Relaxed structures from a DFT study of the Si-terminated fluorite CoSi2(111) / MnP-type NiSi(010) junction

They can include metastable forms and reference structures, such as a clean host or a free molecule. Learned potentials proposed many of the starting structures, and made any amorphous part.

The stack (36 Co, 55 Ni and 127 Si atoms), relaxed in r2SCAN under constraints:
218
Lattice="11.4586 0 0 -5.4842 9.7738 0 0 0 36" pbc="T T F"
Si 1.818 1.018 6.5
Si 5.638 1.018 6.5
Si 9.457 1.018 6.5
Si -0.01 4.275 6.5
Si 3.81 4.275 6.5
Si 7.629 4.275 6.5
Si -1.838 7.533 6.5
Si 1.982 7.533 6.5
Si 5.801 7.533 6.5
Co 1.892 3.2 7.251
Co 5.711 3.2 7.251
Co 9.531 3.2 7.251
Co 0.064 6.458 7.251
Co 3.883 6.458 7.251
Co 7.703 6.458 7.251
Co -1.764 9.716 7.251
Co 2.055 9.716 7.251
Co 5.875 9.716 7.251
Si -0.026 2.125 8.002
Si 3.793 2.125 8.002
Si 7.613 2.125 8.002
Si -1.854 5.383 8.002
Si 1.965 5.383 8.002
Si 5.785 5.383 8.002
Si -3.683 8.641 8.002
Si 0.137 8.641 8.002
Si 3.957 8.641 8.002
Si 1.899 3.205 9.552
Si 5.719 3.205 9.552
Si 9.538 3.205 9.552
Si 0.071 6.463 9.552
Si 3.891 6.463 9.552
Si 7.71 6.463 9.552
Si -1.757 9.721 9.552
Si 2.063 9.721 9.552
Si 5.882 9.721 9.552
Co -0.019 2.13 10.302
Co 3.801 2.13 10.302
Co 7.62 2.13 10.302
Co -1.847 5.388 10.302
Co 1.973 5.388 10.302
Co 5.792 5.388 10.302
Co -3.675 8.646 10.302
Co 0.145 8.646 10.302
Co 3.964 8.646 10.302
Si 1.883 1.055 11.053
Si 5.702 1.055 11.053
Si 9.522 1.055 11.053
Si 0.055 4.313 11.053
Si 3.874 4.313 11.053
Si 7.694 4.313 11.053
Si -1.773 7.571 11.053
Si 2.046 7.571 11.053
Si 5.866 7.571 11.053
Si 0.01 2.156 12.595
Si 3.824 2.152 12.602
Si 7.618 2.156 12.593
Si -1.846 5.37 12.624
Si 1.978 5.355 12.61
Si 5.807 5.372 12.612
Si 0.147 8.65 12.602
Si -3.636 8.666 12.599
Si 4.003 8.656 12.591
Co 9.538 1.101 13.318
Co 2.066 7.555 13.291
Co 5.913 7.564 13.346
Co 1.923 1.1 13.359
Co 5.71 1.075 13.351
Co 0.054 4.292 13.426
Co 3.886 4.304 13.412
Co 7.686 4.297 13.431
Co -1.765 7.558 13.371
Si 2.141 9.753 13.993
Si 5.959 9.771 13.986
Si 0.157 6.489 14.094
Si 3.976 6.506 14.067
Si -1.685 9.755 14.099
Si 5.767 3.229 14.189
Si 9.593 3.248 14.184
Si 1.97 3.259 14.193
Si 7.789 6.481 14.151
Si 2.11 7.568 15.51
Si 1.971 1.124 15.625
Si 5.734 1.069 15.6
Si 9.574 1.105 15.555
Si -1.742 7.546 15.638
Si 5.916 7.595 15.604
Si 0.045 4.273 15.716
Si 3.864 4.331 15.691
Si 7.679 4.271 15.716
Co 0.057 0.028 16.212
Co 2.188 9.735 16.226
Co 0.172 6.495 16.397
Co 3.985 6.587 16.397
Co -1.604 9.754 16.447
Co 7.763 6.459 16.573
Co 5.714 3.158 16.697
Co 9.506 3.2 16.659
Co 1.981 3.325 16.652
Si 0.338 8.655 16.836
Si 5.777 5.42 16.941
Si -3.595 8.674 16.872
Si 4.156 8.82 16.947
Si 7.624 1.97 17.096
Si 0.015 2.102 17.101
Si -1.659 5.416 17.072
Si 2.073 5.616 17.106
Si 3.76 2.075 17.165
Si 3.413 7.135 18.646
Ni 11.021 0.394 18.755
Si 9.393 2.087 18.751
Ni 8.499 5.038 18.829
Si 6.877 6.616 18.783
Ni -1.264 6.93 18.777
Ni 1.137 7.613 18.751
Si -0.877 9.229 18.762
Ni 3.058 9.548 18.789
Ni 1.469 2.046 18.92
Si 5.831 2.378 18.89
Si 2.276 4.031 18.926
Ni 5.869 4.583 18.984
Si -3.699 9.582 18.971
Si 4.553 8.795 20.348
Ni 7.607 1.575 20.388
Si 4.183 4.282 20.381
Ni 2.355 5.829 20.378
Si 0.119 6.266 20.386
Ni 4.88 6.484 20.367
Ni 6.749 8.186 20.444
Si 1.424 9.155 20.372
Ni 5.138 0.888 20.451
Si 2.995 1.496 20.452
Si -0.192 1.898 20.476
Si 7.326 3.869 20.483
Ni 0.572 4.009 20.542
Si -2.758 6.622 20.468
Ni 9.489 3.377 20.604
Ni -2.21 8.828 20.553
Ni 11.087 0.275 22.121
Si 9.239 1.76 22.136
Si 6.214 2.17 22.125
Ni 4.01 2.745 22.121
Si 2.199 4.266 22.129
Ni 5.85 4.529 22.138
Si 6.541 6.668 22.128
Si 3.461 7.048 22.075
Ni 1.264 7.599 22.096
Ni 3.111 9.387 22.073
Si -3.66 9.534 22.145
Ni 1.506 2.079 22.171
Si -0.877 4.672 22.155
Ni 8.363 5.16 22.205
Ni -1.235 6.978 22.205
Si -0.51 9.116 22.15
Ni 5.138 0.905 23.834
Si 2.946 1.444 23.826
Ni 7.632 1.53 23.832
Si -0.153 1.83 23.822
Ni 9.487 3.338 23.812
Si 7.279 3.871 23.833
Ni 0.547 3.986 23.826
Si 4.212 4.282 23.824
Ni 2.403 5.798 23.83
Si 0.22 6.332 23.835
Ni 4.887 6.441 23.806
Si -2.916 6.741 23.845
Ni 6.733 8.244 23.818
Si 4.528 8.773 23.803
Ni -2.203 8.884 23.828
Si 1.486 9.143 23.806
Ni 11.112 0.278 25.514
Si 9.287 1.793 25.514
Ni 1.504 2.084 25.514
Si 6.205 2.181 25.514
Ni 4.011 2.722 25.514
Si 2.186 4.237 25.514
Ni 5.863 4.528 25.514
Si -0.896 4.625 25.514
Ni 8.369 5.165 25.514
Si 6.545 6.68 25.514
Ni -1.238 6.971 25.514
Si 3.462 7.068 25.514
Ni 1.269 7.609 25.514
Si -0.556 9.124 25.514
Ni 3.12 9.415 25.514
Si -3.638 9.512 25.514
Ni 5.129 0.904 27.207
Si 2.935 1.444 27.207
Ni 7.635 1.542 27.207
Si -0.147 1.832 27.207
Ni 9.487 3.347 27.207
Si 7.293 3.888 27.207
Ni 0.535 3.985 27.207
Si 4.211 4.276 27.207
Ni 2.386 5.791 27.207
Si 0.193 6.331 27.207
Ni 4.893 6.428 27.207
Si -2.889 6.719 27.207
Ni 6.745 8.234 27.207
Si 4.551 8.775 27.207
Ni -2.207 8.872 27.207
Si 1.469 9.163 27.207
Ni 11.112 0.278 28.9
Si 9.287 1.793 28.9
Ni 1.504 2.084 28.9
Si 6.205 2.181 28.9
Ni 4.011 2.722 28.9
Si 2.186 4.237 28.9
Ni 5.863 4.528 28.9
Si -0.896 4.625 28.9
Ni 8.369 5.165 28.9
Si 6.545 6.68 28.9
Ni -1.238 6.971 28.9
Si 3.462 7.068 28.9
Ni 1.269 7.609 28.9
Si -0.556 9.124 28.9
Ni 3.12 9.415 28.9
Si -3.638 9.512 28.9

The stack (36 Co, 55 Ni and 127 Si atoms), relaxed in r2SCAN under constraints:
218
Lattice="11.4586 0 0 -5.4842 9.7738 0 0 0 36" pbc="T T F"
Si 1.818 1.018 6.5
Si 5.638 1.018 6.5
Si 9.457 1.018 6.5
Si -0.01 4.275 6.5
Si 3.81 4.275 6.5
Si 7.629 4.275 6.5
Si -1.838 7.533 6.5
Si 1.982 7.533 6.5
Si 5.801 7.533 6.5
Co 1.892 3.2 7.251
Co 5.711 3.2 7.251
Co 9.531 3.2 7.251
Co 0.064 6.458 7.251
Co 3.883 6.458 7.251
Co 7.703 6.458 7.251
Co -1.764 9.716 7.251
Co 2.055 9.716 7.251
Co 5.875 9.716 7.251
Si -0.026 2.125 8.002
Si 3.793 2.125 8.002
Si 7.613 2.125 8.002
Si -1.854 5.383 8.002
Si 1.965 5.383 8.002
Si 5.785 5.383 8.002
Si -3.683 8.641 8.002
Si 0.137 8.641 8.002
Si 3.957 8.641 8.002
Si 1.899 3.205 9.552
Si 5.719 3.205 9.552
Si 9.538 3.205 9.552
Si 0.071 6.463 9.552
Si 3.891 6.463 9.552
Si 7.71 6.463 9.552
Si -1.757 9.721 9.552
Si 2.063 9.721 9.552
Si 5.882 9.721 9.552
Co -0.019 2.13 10.302
Co 3.801 2.13 10.302
Co 7.62 2.13 10.302
Co -1.847 5.388 10.302
Co 1.973 5.388 10.302
Co 5.792 5.388 10.302
Co -3.675 8.646 10.302
Co 0.145 8.646 10.302
Co 3.964 8.646 10.302
Si 1.883 1.055 11.053
Si 5.702 1.055 11.053
Si 9.522 1.055 11.053
Si 0.055 4.313 11.053
Si 3.874 4.313 11.053
Si 7.694 4.313 11.053
Si -1.773 7.571 11.053
Si 2.046 7.571 11.053
Si 5.866 7.571 11.053
Si -0.009 2.126 12.589
Si 3.858 2.135 12.602
Si 7.619 2.142 12.611
Si -1.881 5.394 12.6
Si 2.002 5.411 12.595
Si 5.819 5.403 12.598
Si -3.652 8.622 12.606
Si 0.137 8.644 12.616
Si 3.981 8.625 12.604
Co 1.924 1.043 13.304
Co 9.517 1.036 13.329
Co 0.05 4.34 13.295
Co 5.731 1.051 13.42
Co 3.927 4.338 13.352
Co 7.668 4.322 13.426
Co -1.782 7.543 13.414
Co 2.047 7.575 13.37
Co 5.898 7.562 13.389
Si 1.965 3.242 13.949
Si 9.607 3.241 14.028
Si 0.129 6.494 14.127
Si 3.962 6.519 14.129
Si -1.688 9.732 14.115
Si 5.968 9.762 14.059
Si 5.775 3.222 14.175
Si 7.768 6.491 14.206
Si 2.137 9.741 14.161
Si 1.925 1.063 15.546
Si 0.072 4.335 15.518
Si 9.575 1.065 15.555
Si 3.936 4.355 15.594
Si 2.006 7.556 15.606
Si 5.734 1.017 15.709
Si 7.642 4.336 15.704
Si -1.779 7.524 15.702
Si 5.901 7.605 15.66
Co 2.003 3.262 16.162
Co 9.59 3.219 16.288
Co 0.047 0.103 16.386
Co 0.127 6.441 16.52
Co 3.927 6.604 16.467
Co -1.687 9.726 16.482
Co 2.17 9.669 16.589
Co 5.727 3.19 16.69
Co 7.72 6.478 16.717
Si 3.709 2.107 16.934
Si 7.719 2.127 16.884
Si 0.138 2.309 16.903
Si 2.102 5.318 17.026
Si -3.65 8.742 17.015
Si 4.177 8.85 17.006
Si -1.75 5.28 17.062
Si 5.705 5.38 17.139
Si 0.155 8.662 17.115
Ni 1.82 7.449 18.082
Si 11.036 0.707 18.668
Ni 1.911 3.755 18.705
Si 0.159 5.439 18.694
Ni 8.748 1.357 18.755
Ni -0.676 3.179 18.828
Si 4.296 3.32 18.829
Ni 3.745 5.522 18.841
Si -2.057 9.753 18.78
Si -3.134 5.83 18.939
Si 4.353 7.636 18.933
Si 6.858 2.79 18.957
Ni 6.17 6.261 19.13
Ni -3.475 8.042 19.103
Si 1.945 9.383 19.334
Ni 3.094 1.837 20.22
Si 5.303 0.368 20.274
Ni 1.139 0.262 20.372
Si 0.9 2.528 20.353
Si 9.111 2.85 20.416
Ni -1.572 5.062 20.421
Si 2.083 5.311 20.422
Si -1.824 7.451 20.433
Ni 4.392 9.421 20.422
Ni 7.359 4.425 20.498
Ni 0.315 6.839 20.504
Ni 2.697 7.488 20.47
Si 5.122 4.928 20.598
Si 6.251 7.996 20.555
Ni 5.461 2.621 20.668
Ni -0.618 3.168 22.032
Si 2.816 0.5 22.06
Si -0.31 0.834 22.063
Si 0.017 5.335 22.138
Si -3.03 5.758 22.112
Ni 6.198 6.314 22.143
Si 4.289 7.828 22.122
Ni -3.373 8.107 22.083
Si 1.351 8.268 22.102
Ni -0.863 8.735 22.106
Ni 8.98 1.404 22.217
Si 7.202 2.855 22.179
Si 3.95 3.26 22.161
Ni 1.81 3.842 22.177
Ni 3.659 5.64 22.197
Ni 6.391 0.768 22.275
Si 7.888 0.105 23.811
Ni 1.12 0.231 23.785
Si 4.757 0.511 23.826
Ni 2.947 2.017 23.832
Si 0.743 2.553 23.798
Ni 5.461 2.684 23.831
Si 9.191 2.972 23.813
Ni 7.339 4.477 23.821
Si 5.136 5.005 23.822
Ni -1.622 5.121 23.825
Si 2.016 5.407 23.846
Ni 0.234 6.925 23.799
Si -1.962 7.477 23.794
Si 6.417 7.858 23.801
Ni 4.595 9.358 23.821
Ni 2.735 7.544 23.856
Si 2.764 0.475 25.505
Ni 6.44 0.765 25.505
Si -0.318 0.863 25.505
Ni 8.947 1.403 25.505
Si 7.122 2.918 25.505
Ni -0.66 3.209 25.505
Si 4.04 3.306 25.505
Ni 1.847 3.846 25.505
Si 0.022 5.362 25.505
Si -3.06 5.749 25.505
Ni 3.698 5.652 25.505
Ni 6.205 6.29 25.505
Si 4.38 7.805 25.505
Ni -3.402 8.096 25.505
Si 1.298 8.193 25.505
Ni -0.896 8.733 25.505
Si 7.871 0.126 27.198
Ni 1.113 0.223 27.198
Si 4.789 0.514 27.198
Ni 2.964 2.029 27.198
Si 0.771 2.569 27.198
Ni 5.471 2.666 27.198
Si 9.147 2.957 27.198
Ni 7.322 4.472 27.198
Si 5.129 5.013 27.198
Ni -1.63 5.11 27.198
Si 2.047 5.4 27.198
Ni 0.222 6.916 27.198
Si -1.972 7.456 27.198
Ni 2.729 7.553 27.198
Si 6.405 7.844 27.198
Ni 4.58 9.359 27.198
Si 2.764 0.475 28.89
Ni 6.44 0.765 28.89
Si -0.318 0.863 28.89
Ni 8.947 1.403 28.89
Si 7.122 2.918 28.89
Ni -0.66 3.209 28.89
Si 4.04 3.306 28.89
Ni 1.847 3.846 28.89
Si 0.022 5.362 28.89
Si -3.06 5.749 28.89
Ni 3.698 5.652 28.89
Ni 6.205 6.29 28.89
Si 4.38 7.805 28.89
Ni -3.402 8.096 28.89
Si 1.298 8.193 28.89
Ni -0.896 8.733 28.89

The stack (35 Co, 56 Ni and 126 Si atoms), relaxed in r2SCAN under constraints:
217
Lattice="11.4586 0 0 -5.4842 9.7738 0 0 0 36" pbc="T T F"
Si 1.818 1.018 6.5
Si 5.638 1.018 6.5
Si 9.457 1.018 6.5
Si -0.01 4.275 6.5
Si 3.81 4.275 6.5
Si 7.629 4.275 6.5
Si -1.838 7.533 6.5
Si 1.982 7.533 6.5
Si 5.801 7.533 6.5
Co 1.892 3.2 7.251
Co 5.711 3.2 7.251
Co 9.531 3.2 7.251
Co 0.064 6.458 7.251
Co 3.883 6.458 7.251
Co 7.703 6.458 7.251
Co -1.764 9.716 7.251
Co 2.055 9.716 7.251
Co 5.875 9.716 7.251
Si -0.026 2.125 8.002
Si 3.793 2.125 8.002
Si 7.613 2.125 8.002
Si -1.854 5.383 8.002
Si 1.965 5.383 8.002
Si 5.785 5.383 8.002
Si -3.683 8.641 8.002
Si 0.137 8.641 8.002
Si 3.957 8.641 8.002
Si 1.899 3.205 9.552
Si 5.719 3.205 9.552
Si 9.538 3.205 9.552
Si 0.071 6.463 9.552
Si 3.891 6.463 9.552
Si 7.71 6.463 9.552
Si -1.757 9.721 9.552
Si 2.063 9.721 9.552
Si 5.882 9.721 9.552
Co -0.019 2.13 10.302
Co 3.801 2.13 10.302
Co 7.62 2.13 10.302
Co -1.847 5.388 10.302
Co 1.973 5.388 10.302
Co 5.792 5.388 10.302
Co -3.675 8.646 10.302
Co 0.145 8.646 10.302
Co 3.964 8.646 10.302
Si 1.883 1.055 11.053
Si 5.702 1.055 11.053
Si 9.522 1.055 11.053
Si 0.055 4.313 11.053
Si 3.874 4.313 11.053
Si 7.694 4.313 11.053
Si -1.773 7.571 11.053
Si 2.046 7.571 11.053
Si 5.866 7.571 11.053
Si 0.014 2.122 12.603
Si 3.811 2.118 12.621
Si 7.616 2.104 12.59
Si -1.852 5.399 12.587
Si 2.012 5.416 12.602
Si 5.771 5.392 12.602
Si 0.166 8.65 12.589
Si 3.996 8.649 12.583
Si -3.677 8.651 12.603
Co 0.083 4.341 13.31
Co 7.661 4.293 13.309
Co -1.769 7.584 13.34
Co 1.896 1.039 13.422
Co 5.718 1.028 13.42
Co 9.531 1.039 13.359
Co 3.876 4.308 13.406
Co 2.105 7.614 13.379
Co 5.87 7.575 13.374
Si 9.607 3.252 13.975
Si 1.946 3.24 14.112
Si 5.767 3.226 14.143
Si 0.165 6.531 14.058
Si 7.768 6.481 14.052
Si 3.979 6.489 14.154
Si -1.698 9.735 14.158
Si 5.935 9.735 14.152
Si 2.154 9.764 14.175
Si 7.667 4.278 15.537
Si 0.088 4.402 15.525
Si 5.694 1.008 15.639
Si 9.548 1.05 15.609
Si -1.741 7.555 15.585
Si 2.17 7.569 15.616
Si 1.824 1.005 15.675
Si 3.861 4.327 15.67
Si 5.856 7.558 15.656
Co 9.593 3.273 16.197
Co 7.826 6.422 16.344
Co 0.22 6.655 16.339
Co 1.858 3.227 16.513
Co 5.741 3.173 16.544
Co 4.015 6.459 16.54
Co -1.612 9.627 16.635
Co 5.891 9.733 16.577
Si 3.749 2.092 16.86
Si -0.099 2.226 16.931
Si -1.638 5.451 16.942
Si -3.645 8.55 16.907
Si 5.974 5.349 17.096
Si 1.941 5.392 17.101
Si 7.831 2.281 17.17
Ni 5.871 1.004 17.95
Ni 2.172 7.572 17.974
Si -0.006 8.349 17.956
Si 8.079 0.072 18.124
Ni 4.449 8.458 18.536
Si 7.963 5.729 18.592
Si 4.691 3.186 18.709
Si 0.735 3.701 18.701
Ni -1.689 4.087 18.736
Ni 0.28 5.982 18.732
Si 4.247 6.201 18.746
Si 10.835 0.741 18.753
Ni 7.016 3.639 18.772
Ni 3.208 1.42 18.93
Si -2.23 8.944 18.868
Ni -4.441 9.074 18.91
Ni 1.228 9.325 19.87
Si 4.783 0.638 20.346
Ni 9.064 0.551 20.263
Ni -0.55 2.4 20.334
Si 8.614 2.853 20.304
Ni 3.952 4.705 20.346
Si 1.798 5.396 20.288
Ni 6.318 5.562 20.316
Si -1.466 5.763 20.261
Ni -3.278 7.277 20.295
Si 5.875 7.778 20.291
Ni -0.776 7.925 20.272
Si 3.04 8.06 20.296
Si 1.34 0.972 20.351
Ni 2.035 3.072 20.471
Si 5.825 3.35 20.691
Si 7.594 1.063 21.901
Ni 0.226 6.015 21.948
Si 0.91 8.189 21.902
Si 10.731 0.828 21.998
Ni 3.021 1.11 22.001
Si 0.541 3.691 22.013
Ni -1.649 4.198 21.962
Si 7.997 5.721 21.986
Si 4.935 6.09 22.045
Ni 2.738 6.636 22.045
Si -2.158 8.554 21.977
Ni -4.373 9.1 21.96
Si 3.686 3.279 22.107
Ni 4.573 8.441 22.069
Ni 5.49 1.78 22.24
Ni 7.401 3.548 22.193
Si 4.388 0.428 23.724
Ni 9.112 0.564 23.696
Si 1.345 0.853 23.677
Ni -0.479 2.37 23.706
Ni 1.986 3.036 23.699
Si 1.628 5.388 23.693
Ni 6.39 5.502 23.742
Si -1.407 5.738 23.679
Ni -3.223 7.269 23.686
Si 6.049 7.83 23.71
Ni -0.729 7.895 23.684
Si 2.904 8.2 23.719
Ni 1.123 9.695 23.687
Si 8.819 2.871 23.758
Si 5.655 3.392 23.798
Ni 3.835 4.872 23.759
Si 10.759 0.83 25.401
Ni 2.976 1.121 25.401
Si 7.677 1.218 25.401
Ni 5.483 1.758 25.401
Si 3.659 3.274 25.401
Ni 7.335 3.564 25.401
Si 0.576 3.661 25.401
Ni -1.617 4.202 25.401
Si 8.017 5.717 25.401
Ni 0.234 6.008 25.401
Si 4.935 6.105 25.401
Ni 2.741 6.645 25.401
Si 0.916 8.16 25.401
Si -2.166 8.548 25.401
Ni 4.593 8.451 25.401
Ni -4.359 9.089 25.401
Si 4.407 0.481 27.094
Ni 9.108 0.578 27.094
Si 1.325 0.869 27.094
Ni -0.5 2.384 27.094
Si 8.766 2.925 27.094
Ni 2.007 3.022 27.094
Si 5.683 3.312 27.094
Ni 3.859 4.828 27.094
Si 1.665 5.368 27.094
Ni 6.365 5.465 27.094
Si -1.417 5.756 27.094
Ni -3.242 7.271 27.094
Si 6.023 7.812 27.094
Ni -0.735 7.909 27.094
Si 2.941 8.199 27.094
Ni 1.116 9.714 27.094
Si 10.759 0.83 28.787
Ni 2.976 1.121 28.787
Si 7.677 1.218 28.787
Ni 5.483 1.758 28.787
Si 3.659 3.274 28.787
Ni 7.335 3.564 28.787
Si 0.576 3.661 28.787
Ni -1.617 4.202 28.787
Si 8.017 5.717 28.787
Ni 0.234 6.008 28.787
Si 4.935 6.105 28.787
Ni 2.741 6.645 28.787
Si 0.916 8.16 28.787
Si -2.166 8.548 28.787
Ni 4.593 8.451 28.787
Ni -4.359 9.089 28.787

One of the parted halves (36 Co and 72 Si atoms), relaxed in r2SCAN with the first 54 atoms held:
108
Lattice="11.4586 0 0 -5.4842 9.7738 0 0 0 36" pbc="T T F"
Si 1.818 1.018 6.5
Si 5.638 1.018 6.5
Si 9.457 1.018 6.5
Si -0.01 4.275 6.5
Si 3.81 4.275 6.5
Si 7.629 4.275 6.5
Si -1.838 7.533 6.5
Si 1.982 7.533 6.5
Si 5.801 7.533 6.5
Co 1.892 3.2 7.251
Co 5.711 3.2 7.251
Co 9.531 3.2 7.251
Co 0.064 6.458 7.251
Co 3.883 6.458 7.251
Co 7.703 6.458 7.251
Co -1.764 9.716 7.251
Co 2.055 9.716 7.251
Co 5.875 9.716 7.251
Si -0.026 2.125 8.002
Si 3.793 2.125 8.002
Si 7.613 2.125 8.002
Si -1.854 5.383 8.002
Si 1.965 5.383 8.002
Si 5.785 5.383 8.002
Si -3.683 8.641 8.002
Si 0.137 8.641 8.002
Si 3.957 8.641 8.002
Si 1.899 3.205 9.552
Si 5.719 3.205 9.552
Si 9.538 3.205 9.552
Si 0.071 6.463 9.552
Si 3.891 6.463 9.552
Si 7.71 6.463 9.552
Si -1.757 9.721 9.552
Si 2.063 9.721 9.552
Si 5.882 9.721 9.552
Co -0.019 2.13 10.302
Co 3.801 2.13 10.302
Co 7.62 2.13 10.302
Co -1.847 5.388 10.302
Co 1.973 5.388 10.302
Co 5.792 5.388 10.302
Co -3.675 8.646 10.302
Co 0.145 8.646 10.302
Co 3.964 8.646 10.302
Si 1.883 1.055 11.053
Si 5.702 1.055 11.053
Si 9.522 1.055 11.053
Si 0.055 4.313 11.053
Si 3.874 4.313 11.053
Si 7.694 4.313 11.053
Si -1.773 7.571 11.053
Si 2.046 7.571 11.053
Si 5.866 7.571 11.053
Si -0.006 2.124 12.62
Si 3.814 2.124 12.62
Si 7.633 2.124 12.62
Si -1.833 5.382 12.62
Si 1.986 5.382 12.62
Si 5.806 5.382 12.62
Si -3.662 8.64 12.62
Si 0.159 8.64 12.62
Si 3.978 8.64 12.62
Co 1.898 1.05 13.345
Co 5.717 1.05 13.346
Co 9.537 1.05 13.345
Co 0.07 4.307 13.346
Co 3.889 4.307 13.346
Co 7.709 4.308 13.345
Co -1.758 7.566 13.345
Co 2.062 7.565 13.345
Co 5.881 7.565 13.345
Si 1.971 3.232 14.1
Si 5.791 3.233 14.1
Si 9.61 3.233 14.1
Si 0.143 6.49 14.1
Si 3.963 6.49 14.1
Si 7.782 6.491 14.1
Si -1.685 9.749 14.1
Si 2.134 9.748 14.1
Si 5.954 9.748 14.1
Si 1.897 1.048 15.648
Si 5.717 1.048 15.648
Si 9.536 1.048 15.648
Si 0.069 4.306 15.648
Si 3.889 4.306 15.648
Si 7.708 4.306 15.648
Si -1.759 7.564 15.648
Si 2.06 7.563 15.648
Si 5.88 7.564 15.648
Co 1.967 3.227 16.38
Co 5.787 3.228 16.379
Co 9.607 3.228 16.379
Co 0.139 6.485 16.379
Co 3.958 6.485 16.38
Co 7.778 6.486 16.379
Co -1.689 9.743 16.38
Co 2.13 9.743 16.379
Co 5.95 9.744 16.379
Si 0.047 2.151 17.009
Si 3.867 2.151 17.01
Si 7.687 2.151 17.009
Si -1.781 5.409 17.009
Si 2.039 5.409 17.01
Si 5.859 5.409 17.009
Si -3.609 8.666 17.009
Si 0.211 8.667 17.01
Si 4.031 8.667 17.009

One of the parted halves (56 Ni and 56 Si atoms), relaxed in r2SCAN with the first 48 atoms held:
112
Lattice="11.4586 0 0 -5.4842 9.7738 0 0 0 36" pbc="T T F"
Si 8.088 1.406 25.64
Ni 0.305 1.697 25.64
Si 5.005 1.794 25.64
Ni 2.812 2.335 25.64
Si 0.987 3.85 25.64
Ni 4.663 4.14 25.64
Si -2.095 4.238 25.64
Ni 7.17 4.778 25.64
Si 5.345 6.293 25.64
Ni -2.437 6.584 25.64
Si 2.263 6.681 25.64
Ni 0.07 7.221 25.64
Si -1.755 8.737 25.64
Ni 1.921 9.027 25.64
Si -4.837 9.124 25.64
Ni 4.428 9.665 25.64
Ni 3.929 0.517 27.333
Si 1.736 1.057 27.333
Ni 6.436 1.154 27.333
Si 10.112 1.445 27.333
Ni 8.287 2.96 27.333
Si 6.094 3.501 27.333
Ni -0.664 3.598 27.333
Si 3.012 3.889 27.333
Ni 1.187 5.404 27.333
Si -1.006 5.944 27.333
Ni 3.694 6.041 27.333
Si 7.37 6.332 27.333
Ni 5.545 7.847 27.333
Si 3.352 8.388 27.333
Ni -3.406 8.485 27.333
Si 0.27 8.775 27.333
Si 8.088 1.406 29.026
Ni 0.305 1.697 29.026
Si 5.005 1.794 29.026
Ni 2.812 2.335 29.026
Si 0.987 3.85 29.026
Ni 4.663 4.14 29.026
Si -2.095 4.238 29.026
Ni 7.17 4.778 29.026
Si 5.345 6.293 29.026
Ni -2.437 6.584 29.026
Si 2.263 6.681 29.026
Ni 0.07 7.221 29.026
Si -1.755 8.737 29.026
Ni 1.921 9.027 29.026
Si -4.837 9.124 29.026
Ni 4.428 9.665 29.026
Si 8.15 1.356 18.914
Si 5.003 1.878 18.919
Si 1.061 3.801 18.914
Si -2.106 4.326 18.924
Si 5.412 6.243 18.915
Si 2.254 6.762 18.919
Si -1.687 8.69 18.914
Si -4.846 9.212 18.923
Ni 0.292 1.684 19.019
Ni 2.793 2.328 19.019
Ni 4.649 4.125 19.018
Ni 7.146 4.773 19.02
Ni -2.454 6.572 19.02
Ni 0.047 7.217 19.019
Ni 1.904 9.011 19.018
Ni 4.404 9.66 19.019
Ni 3.94 0.506 20.571
Si 1.752 1.066 20.578
Ni 6.431 1.168 20.577
Si 10.126 1.455 20.576
Ni 8.296 2.949 20.571
Si 6.108 3.508 20.58
Ni -0.668 3.613 20.57
Si 3.027 3.897 20.578
Ni 1.198 5.393 20.573
Si -0.99 5.954 20.579
Ni 3.689 6.056 20.573
Si 7.384 6.342 20.578
Ni 5.554 7.837 20.569
Si 3.365 8.396 20.578
Ni -3.41 8.5 20.574
Si 0.284 8.783 20.579
Si 8.098 1.403 22.25
Si 5.004 1.804 22.249
Si 0.996 3.846 22.25
Si -2.095 4.246 22.246
Si 5.354 6.29 22.249
Si 2.263 6.691 22.248
Si -1.746 8.733 22.25
Si -4.838 9.133 22.247
Ni 0.304 1.698 22.29
Ni 2.812 2.334 22.291
Ni 4.663 4.142 22.292
Ni 7.171 4.778 22.291
Ni -2.437 6.585 22.292
Ni 0.07 7.221 22.292
Ni 1.921 9.029 22.292
Ni 4.429 9.665 22.289
Ni 3.938 0.519 23.948
Ni 6.443 1.163 23.947
Ni 8.297 2.963 23.948
Ni -0.658 3.606 23.946
Ni 1.197 5.406 23.948
Ni 3.7 6.05 23.947
Ni 5.555 7.85 23.947
Ni -3.4 8.493 23.947
Si 1.74 1.049 23.961
Si 10.105 1.454 23.961
Si 6.099 3.492 23.961
Si 3.005 3.898 23.962
Si -1.002 5.935 23.962
Si 7.363 6.342 23.961
Si 3.357 8.379 23.961
Si 0.262 8.786 23.962
